Relaxed crystal structures

Na4Fe5Ge7O24 (P1), relaxed in r2SCAN+U:
{"group": "P1", "cell": {"a": 10.045, "b": 8.885, "c": 5.512, "alpha": 90.31, "beta": 106.75, "gamma": 89.27}, "sites": [["Na", "1a", 0, 0.302, 0.25], ["Na", "1a", 0.0083, 0.6927, 0.743], ["Na", "1a", 0.4939, 0.8082, 0.2521], ["Na", "1a", 0.5034, 0.1909, 0.7466], ["Fe", "1a", 0.0032, 0.8985, 0.2399], ["Fe", "1a", 0.0035, 0.0906, 0.742], ["Fe", "1a", 0.5103, 0.4049, 0.2506], ["Fe", "1a", 0.503, 0.5963, 0.7528], ["Fe", "1a", 0.2884, 0.1018, 0.2199], ["Ge", "1a", 0.717, 0.0908, 0.2665], ["Ge", "1a", 0.715, 0.9022, 0.764], ["Ge", "1a", 0.2917, 0.9075, 0.7211], ["Ge", "1a", 0.7911, 0.5941, 0.2296], ["Ge", "1a", 0.215, 0.5882, 0.2726], ["Ge", "1a", 0.2167, 0.4001, 0.7718], ["Ge", "1a", 0.7926, 0.4042, 0.7295], ["O", "1a", 0.1071, 0.0703, 0.1167], ["O", "1a", 0.8988, 0.0785, 0.3628], ["O", "1a", 0.8964, 0.9117, 0.8603], ["O", "1a", 0.109, 0.9144, 0.6206], ["O", "1a", 0.6094, 0.5834, 0.131], ["O", "1a", 0.3968, 0.5768, 0.3737], ["O", "1a", 0.3982, 0.4149, 0.8714], ["O", "1a", 0.6111, 0.4177, 0.6317], ["O", "1a", 0.3776, 0.2676, 0.3198], ["O", "1a", 0.6499, 0.2704, 0.1922], ["O", "1a", 0.6424, 0.727, 0.6874], ["O", "1a", 0.3635, 0.7312, 0.817], ["O", "1a", 0.861, 0.7703, 0.3039], ["O", "1a", 0.1413, 0.762, 0.1781], ["O", "1a", 0.142, 0.2273, 0.6782], ["O", "1a", 0.8639, 0.2264, 0.8044], ["O", "1a", 0.3622, 0.0287, -0.0191], ["O", "1a", 0.6429, 0.0108, 0.4873], ["O", "1a", 0.6425, 0.9869, 0.9868], ["O", "1a", 0.3639, 0.9788, 0.4943], ["O", "1a", 0.8652, 0.5091, 0.0094], ["O", "1a", 0.1436, 0.5163, 0.5044], ["O", "1a", 0.145, 0.4702, 1.0071], ["O", "1a", 0.8649, 0.4873, 0.508]]}

Ca6Fe5Ge5O24 (I41/a), relaxed in r2SCAN+U:
{"group": "I4_1/a", "origin": 2, "cell": {"a": 12.321, "c": 12.387}, "sites": [["Ca", "16f", 0.1257, -0.0013, 0.7494], ["Ca", "8e", 0, 0.25, 0.3753], ["Fe", "8c", 0, 0, 0], ["Fe", "8d", 0, 0, 0.5], ["Fe", "4a", 0, 0.25, 0.125], ["Ge", "4b", 0, 0.25, 0.625], ["Ge", "16f", 0.1243, 0.0008, 0.2505], ["O", "16f", 0.0336, 0.052, 0.3482], ["O", "16f", 0.0337, 0.95, 0.1528], ["O", "16f", 0.2145, 0.0984, 0.1976], ["O", "16f", 0.2157, 0.9029, 0.3011], ["O", "16f", 0.9483, 0.1521, 0.5344], ["O", "16f", 0.8958, 0.2005, 0.2225]]}

Na4Fe5Ge4Si3O24 (P1), relaxed in r2SCAN+U:
{"group": "P1", "cell": {"a": 9.907, "b": 8.865, "c": 5.45, "alpha": 90.27, "beta": 107.08, "gamma": 88.65}, "sites": [["Na", "1a", 0, 0.302, 0.25], ["Na", "1a", 0.0168, 0.7006, 0.7433], ["Na", "1a", 0.4935, 0.8109, 0.2548], ["Na", "1a", 0.5104, 0.1994, 0.7548], ["Fe", "1a", 0.0086, 0.9045, 0.2465], ["Fe", "1a", 0.0053, 0.0976, 0.7407], ["Fe", "1a", 0.5198, 0.4056, 0.2619], ["Fe", "1a", 0.5069, 0.6031, 0.7565], ["Fe", "1a", 0.2935, 0.1023, 0.228], ["Si", "1a", 0.7187, 0.0942, 0.2662], ["Ge", "1a", 0.7187, 0.9116, 0.763], ["Si", "1a", 0.2969, 0.9129, 0.7262], ["Ge", "1a", 0.7963, 0.5952, 0.2379], ["Ge", "1a", 0.2176, 0.5927, 0.2786], ["Ge", "1a", 0.2194, 0.4041, 0.7769], ["Si", "1a", 0.7999, 0.4101, 0.7381], ["O", "1a", 0.1093, 0.0785, 0.1234], ["O", "1a", 0.8912, 0.0805, 0.3608], ["O", "1a", 0.9025, 0.9188, 0.86], ["O", "1a", 0.1237, 0.9215, 0.6262], ["O", "1a", 0.612, 0.5876, 0.1366], ["O", "1a", 0.4019, 0.5774, 0.3795], ["O", "1a", 0.4033, 0.4212, 0.8756], ["O", "1a", 0.6277, 0.4231, 0.6442], ["O", "1a", 0.3857, 0.2677, 0.3241], ["O", "1a", 0.6566, 0.2636, 0.2042], ["O", "1a", 0.6441, 0.7377, 0.6908], ["O", "1a", 0.3629, 0.7449, 0.8027], ["O", "1a", 0.8705, 0.7691, 0.3086], ["O", "1a", 0.1471, 0.7679, 0.1747], ["O", "1a", 0.146, 0.2318, 0.6765], ["O", "1a", 0.8677, 0.2426, 0.7974], ["O", "1a", 0.359, 0.0183, 0.9818], ["O", "1a", 0.6514, 0.0175, 0.4764], ["O", "1a", 0.6545, 1.0013, 0.9961], ["O", "1a", 0.3644, 0.9825, 0.5139], ["O", "1a", 0.8621, 0.5033, 1.0091], ["O", "1a", 0.143, 0.5252, 0.5113], ["O", "1a", 0.1468, 0.4709, 0.0161], ["O", "1a", 0.8633, 0.4906, 0.5257]]}

Cs4Fe5Ge7O24 (P-1), relaxed in r2SCAN+U:
{"group": "P-1", "cell": {"a": 13.914, "b": 14.012, "c": 12.435, "alpha": 54.35, "beta": 55.45, "gamma": 88.98}, "sites": [["Cs", "2i", 0.2425, 0.2359, 0.2439], ["Cs", "2i", 0.509, 0.0175, 0.2494], ["Cs", "2i", 0.9798, 0.7537, 0.2567], ["Cs", "2i", 0.7662, 0.4928, 0.2553], ["Fe", "2i", 0.8871, 0.2141, 0.344], ["Fe", "2i", 0.0388, 0.4757, 0.2653], ["Fe", "2i", 0.702, 0.7642, 0.2619], ["Fe", "2i", 0.2424, 0.9627, 0.2324], ["Fe", "2i", 0.5216, 0.297, 0.2389], ["Ge", "2i", 0.7702, 0.9416, 0.3423], ["Ge", "2i", 0.0606, 0.1146, 0.1532], ["Ge", "2i", 0.7863, 0.2297, 0.1519], ["Ge", "2i", 0.3158, 0.5584, 0.1668], ["Ge", "2i", 0.5185, 0.7707, 0.1717], ["Ge", "2i", 0.2284, 0.6878, 0.3268], ["Ge", "2i", 0.4462, 0.4801, 0.3298], ["O", "2i", 0.0357, 0.228, 0.1755], ["O", "2i", 0.7846, 0.0903, 0.1799], ["O", "2i", 0.9108, 0.972, 0.3108], ["O", "2i", 0.7731, 0.2026, 0.3176], ["O", "2i", 0.9517, 0.3511, 0.2972], ["O", "2i", 0.7656, 0.8466, 0.2985], ["O", "2i", 0.1475, 0.0562, 0.2138], ["O", "2i", 0.6458, 0.2363, 0.1969], ["O", "2i", 0.9141, 0.4584, 0.4613], ["O", "2i", 0.6245, 0.5815, 0.4609], ["O", "2i", 0.4217, 0.0884, 0.0383], ["O", "2i", 0.5363, 0.3718, 0.0426], ["O", "2i", 0.0707, 0.6344, 0.0713], ["O", "2i", 0.8575, 0.7969, 0.0698], ["O", "2i", 0.2202, 0.9173, 0.422], ["O", "2i", 0.3616, 0.1395, 0.4344], ["O", "2i", 0.1821, 0.4578, 0.2375], ["O", "2i", 0.5849, 0.8069, 0.2346], ["O", "2i", 0.1985, 0.824, 0.2545], ["O", "2i", 0.5434, 0.4116, 0.2648], ["O", "2i", 0.3174, 0.452, 0.3384], ["O", "2i", 0.3456, 0.7035, 0.3416], ["O", "2i", 0.2919, 0.6867, 0.1578], ["O", "2i", 0.5535, 0.6528, 0.1604]]}

Cs4Fe5Ge4Si3O24 (P-1), relaxed in r2SCAN+U:
{"group": "P-1", "cell": {"a": 13.872, "b": 13.865, "c": 12.354, "alpha": 54.95, "beta": 55.21, "gamma": 89.99}, "sites": [["Cs", "2i", 0.2322, 0.2236, 0.2605], ["Cs", "2i", 0.5007, 0.0114, 0.2624], ["Cs", "2i", 0.9851, 0.7721, 0.2333], ["Cs", "2i", 0.7665, 0.496, 0.2512], ["Fe", "2i", 0.8942, 0.2251, 0.3278], ["Fe", "2i", 0.0388, 0.4833, 0.2605], ["Fe", "2i", 0.7035, 0.7726, 0.2552], ["Fe", "2i", 0.2218, 0.9535, 0.2503], ["Fe", "2i", 0.521, 0.2941, 0.2432], ["Si", "2i", 0.7682, 0.948, 0.3386], ["Si", "2i", 0.0527, 0.1058, 0.1574], ["Si", "2i", 0.7778, 0.23, 0.1615], ["Ge", "2i", 0.3131, 0.5542, 0.1691], ["Ge", "2i", 0.5222, 0.7773, 0.162], ["Ge", "2i", 0.2245, 0.6832, 0.3305], ["Ge", "2i", 0.4447, 0.4789, 0.3297], ["O", "2i", 0.0261, 0.2077, 0.1852], ["O", "2i", 0.7675, 0.0877, 0.2194], ["O", "2i", 0.9089, 0.9826, 0.2869], ["O", "2i", 0.7912, 0.2436, 0.2755], ["O", "2i", 0.9415, 0.3668, 0.2866], ["O", "2i", 0.7612, 0.8732, 0.2794], ["O", "2i", 0.1236, 0.0386, 0.2251], ["O", "2i", 0.6405, 0.2275, 0.2165], ["O", "2i", 0.9142, 0.4713, 0.4531], ["O", "2i", 0.6309, 0.5889, 0.4551], ["O", "2i", 0.4054, 0.0808, 0.0581], ["O", "2i", 0.5362, 0.3694, 0.0464], ["O", "2i", 0.092, 0.6519, 0.0573], ["O", "2i", 0.8579, 0.8074, 0.057], ["O", "2i", 0.1872, 0.9136, 0.4466], ["O", "2i", 0.3508, 0.142, 0.4441], ["O", "2i", 0.1765, 0.4519, 0.2413], ["O", "2i", 0.5851, 0.8126, 0.2299], ["O", "2i", 0.1827, 0.8114, 0.2729], ["O", "2i", 0.547, 0.4151, 0.2606], ["O", "2i", 0.3146, 0.4468, 0.3403], ["O", "2i", 0.348, 0.7147, 0.3309], ["O", "2i", 0.2922, 0.6855, 0.1567], ["O", "2i", 0.5528, 0.6549, 0.158]]}

Cs4CoFe4AlGe6O24 (P-1), relaxed in r2SCAN+U:
{"group": "P-1", "cell": {"a": 14.091, "b": 14.058, "c": 12.49, "alpha": 52.52, "beta": 54.36, "gamma": 87.48}, "sites": [["Cs", "2i", 0.2121, 0.2325, 0.2797], ["Cs", "2i", 0.4993, 0.0206, 0.2647], ["Cs", "2i", 0.9939, 0.7619, 0.2441], ["Cs", "2i", 0.7265, 0.4903, 0.3094], ["Co", "2i", 0.9246, 0.2555, 0.279], ["Fe", "2i", 0.0535, 0.4891, 0.2417], ["Fe", "2i", 0.6888, 0.8153, 0.2479], ["Fe", "2i", 0.2095, 0.9651, 0.2759], ["Al", "2i", 0.5205, 0.3118, 0.2286], ["Ge", "2i", 0.7566, 0.9493, 0.3523], ["Ge", "2i", 0.0601, 0.1184, 0.1287], ["Ge", "2i", 0.7507, 0.2392, 0.2091], ["Ge", "2i", 0.2986, 0.5797, 0.1796], ["Ge", "2i", 0.5314, 0.7932, 0.1467], ["Ge", "2i", 0.2255, 0.7055, 0.3367], ["Fe", "2i", 0.4633, 0.4892, 0.3056], ["O", "2i", 0.0287, 0.2472, 0.1112], ["O", "2i", 0.7141, 0.0664, 0.357], ["O", "2i", 0.9141, 0.9759, 0.2744], ["O", "2i", 0.8091, 0.3018, 0.2575], ["O", "2i", 1.0265, 0.3842, 0.2128], ["O", "2i", 0.7537, 0.9567, 0.2106], ["O", "2i", 0.1166, 0.0581, 0.2374], ["O", "2i", 0.5982, 0.2339, 0.2993], ["O", "2i", 0.8922, 0.4571, 0.4324], ["O", "2i", 0.5666, 0.645, 0.495], ["O", "2i", 0.3889, 0.1002, 0.0866], ["O", "2i", 0.5626, 0.3339, 0.0501], ["O", "2i", 0.1383, 0.6754, 0.0253], ["O", "2i", 0.8336, 0.8036, 0.1019], ["O", "2i", 0.1601, 0.9001, 0.4905], ["O", "2i", 0.3484, 0.2083, 0.4159], ["O", "2i", 0.1605, 0.4538, 0.2905], ["O", "2i", 0.6087, 0.8747, 0.1584], ["O", "2i", 0.1647, 0.8206, 0.3092], ["O", "2i", 0.556, 0.4715, 0.1531], ["O", "2i", 0.327, 0.5001, 0.3258], ["O", "2i", 0.365, 0.7601, 0.2923], ["O", "2i", 0.264, 0.7052, 0.1745], ["O", "2i", 0.5345, 0.6371, 0.2476]]}

Cs4Fe5Ge4Si3O24 (P-1), relaxed in r2SCAN+U:
{"group": "P-1", "cell": {"a": 13.906, "b": 13.776, "c": 12.203, "alpha": 56.69, "beta": 54.58, "gamma": 90.84}, "sites": [["Cs", "2i", 0.2296, 0.2181, 0.2753], ["Cs", "2i", 0.5064, 0.0218, 0.2373], ["Cs", "2i", 0.9813, 0.7654, 0.2377], ["Cs", "2i", 0.7615, 0.485, 0.2537], ["Fe", "2i", 0.4402, 0.4768, 0.3274], ["Fe", "2i", 0.0469, 0.4899, 0.2319], ["Fe", "2i", 0.691, 0.7596, 0.2724], ["Fe", "2i", 0.223, 0.9545, 0.2465], ["Fe", "2i", 0.5104, 0.273, 0.2683], ["Si", "2i", 0.7787, 0.9555, 0.3185], ["Si", "2i", 0.0636, 0.1159, 0.1477], ["Si", "2i", 0.774, 0.2163, 0.1766], ["Ge", "2i", 0.3174, 0.5602, 0.1534], ["Ge", "2i", 0.5099, 0.776, 0.1782], ["Ge", "2i", 0.2113, 0.6785, 0.347], ["Ge", "2i", 0.8911, 0.2138, 0.338], ["O", "2i", 0.0332, 0.211, 0.1911], ["O", "2i", 0.7732, 0.0877, 0.1976], ["O", "2i", 0.923, 1.0023, 0.256], ["O", "2i", 0.7771, 0.2, 0.3179], ["O", "2i", 0.9492, 0.3676, 0.2634], ["O", "2i", 0.7722, 0.8694, 0.2709], ["O", "2i", 0.1249, 0.0401, 0.2243], ["O", "2i", 0.6354, 0.2146, 0.2397], ["O", "2i", 0.924, 0.4745, 0.4335], ["O", "2i", 0.6253, 0.5788, 0.4643], ["O", "2i", 0.4085, 0.0743, 0.0387], ["O", "2i", 0.5279, 0.3439, 0.0719], ["O", "2i", 0.0932, 0.6539, 0.0353], ["O", "2i", 0.8351, 0.7859, 0.0719], ["O", "2i", 0.1985, 0.9215, 0.4342], ["O", "2i", 0.3384, 0.1255, 0.4657], ["O", "2i", 0.1907, 0.4683, 0.1993], ["O", "2i", 0.5634, 0.792, 0.2686], ["O", "2i", 0.1675, 0.8035, 0.2886], ["O", "2i", 0.5246, 0.3866, 0.3024], ["O", "2i", 0.3242, 0.4428, 0.3096], ["O", "2i", 0.3358, 0.7227, 0.3408], ["O", "2i", 0.2804, 0.675, 0.175], ["O", "2i", 0.5304, 0.6569, 0.1634]]}

Cs4Fe5Ge4Si3O24 (P-1), relaxed in r2SCAN+U:
{"group": "P-1", "cell": {"a": 13.778, "b": 14.072, "c": 12.269, "alpha": 55.8, "beta": 54.28, "gamma": 90.31}, "sites": [["Cs", "2i", 0.2032, 0.2135, 0.2765], ["Cs", "2i", 0.5152, 0.0106, 0.2307], ["Cs", "2i", 0.9827, 0.7483, 0.2505], ["Cs", "2i", 0.777, 0.4991, 0.2305], ["Fe", "2i", 0.8882, 0.2206, 0.3302], ["Fe", "2i", 0.0429, 0.484, 0.2409], ["Fe", "2i", 0.755, 0.2096, 0.1898], ["Fe", "2i", 0.2085, 0.9489, 0.2527], ["Fe", "2i", 0.4525, 0.4745, 0.3248], ["Si", "2i", 0.7638, 0.9319, 0.3283], ["Si", "2i", 0.0453, 0.0976, 0.1452], ["Si", "2i", 0.6938, 0.7591, 0.2647], ["Ge", "2i", 0.3162, 0.5542, 0.1633], ["Ge", "2i", 0.5362, 0.7694, 0.1548], ["Ge", "2i", 0.2333, 0.6871, 0.3235], ["Ge", "2i", 0.5064, 0.2869, 0.2507], ["O", "2i", -0.0073, 0.1832, 0.1904], ["O", "2i", 0.736, 0.0512, 0.2467], ["O", "2i", 0.9241, 0.9845, 0.2212], ["O", "2i", 0.7574, 0.2175, 0.3359], ["O", "2i", 0.9662, 0.3782, 0.235], ["O", "2i", 0.7363, 0.8467, 0.2906], ["O", "2i", 0.1023, 0.0237, 0.2314], ["O", "2i", 0.5932, 0.1997, 0.2503], ["O", "2i", 0.913, 0.4577, 0.452], ["O", "2i", 0.6227, 0.605, 0.4402], ["O", "2i", 0.3922, 0.0849, 0.0599], ["O", "2i", 0.521, 0.3599, 0.0642], ["O", "2i", 0.0916, 0.6493, 0.0555], ["O", "2i", 0.835, 0.7971, 0.0826], ["O", "2i", 0.1458, 0.8933, 0.4689], ["O", "2i", 0.328, 0.1681, 0.4487], ["O", "2i", 0.1888, 0.4626, 0.2117], ["O", "2i", 0.5969, 0.8006, 0.2313], ["O", "2i", 0.2032, 0.8196, 0.2469], ["O", "2i", 0.5555, 0.4006, 0.2507], ["O", "2i", 0.3144, 0.4489, 0.3332], ["O", "2i", 0.3585, 0.7113, 0.3263], ["O", "2i", 0.2951, 0.6817, 0.1554], ["O", "2i", 0.575, 0.6557, 0.1454]]}
